Relaxed structures from a DFT study of a free-standing 0.8 nm diameter [100] nanowire of CuAl2 (I4/mcm); 21 atoms per repeat

They can include metastable forms, forms that only their symmetry keeps from distorting, and reference structures, such as a clean host or a free molecule. Many lattices were held, and may come from another functional.

A wire (14 Al and 7 Cu atoms), relaxed in PBEsol:
21
Lattice="5.995 0 0 0 18.9 0 0 -9.45 16.3679" pbc="T F F"
Al 1.069 4.657 4.669
Cu 3.004 3.333 5.276
Cu 3.03 5.83 5.348
Al 1.151 2.118 6.235
Al 4.977 4.508 6.2
Al 1.193 7.096 6.333
Al 3.909 2.173 7.235
Al 4.03 6.973 7.243
Al 2.001 4.545 7.335
Cu 0 3.077 8.184
Cu 0 5.603 8.184
Cu 0 8.081 8.184
Al 3.994 4.545 9.033
Al 2.086 2.173 9.133
Al 1.965 6.973 9.125
Al 4.802 7.096 10.035
Al 4.844 2.118 10.133
Al 1.018 4.508 10.168
Cu 2.965 5.83 11.02
Cu 2.991 3.333 11.092
Al 4.926 4.657 11.698

A wire (14 Al and 7 Cu atoms), relaxed in r2SCAN:
21
Lattice="5.995 0 0 0 18.9 0 0 -9.45 16.3679" pbc="T F F"
Al 1.146 4.631 4.657
Cu 3.075 3.354 5.254
Cu 3.103 5.816 5.307
Al 5.061 4.512 6.158
Al 1.274 2.131 6.29
Al 1.321 7.115 6.361
Al 3.919 2.279 7.268
Al 2.006 4.565 7.31
Al 4.001 6.866 7.29
Cu 0.001 3.09 8.177
Cu 0 5.627 8.185
Cu -0.001 8.035 8.193
Al 2.076 2.275 9.092
Al 3.989 4.562 9.057
Al 1.994 6.863 9.084
Al 4.672 7.108 10.016
Al 4.725 2.128 10.069
Al 0.934 4.504 10.208
Cu 2.919 3.341 11.112
Cu 2.89 5.804 11.064
Al 4.849 4.62 11.709
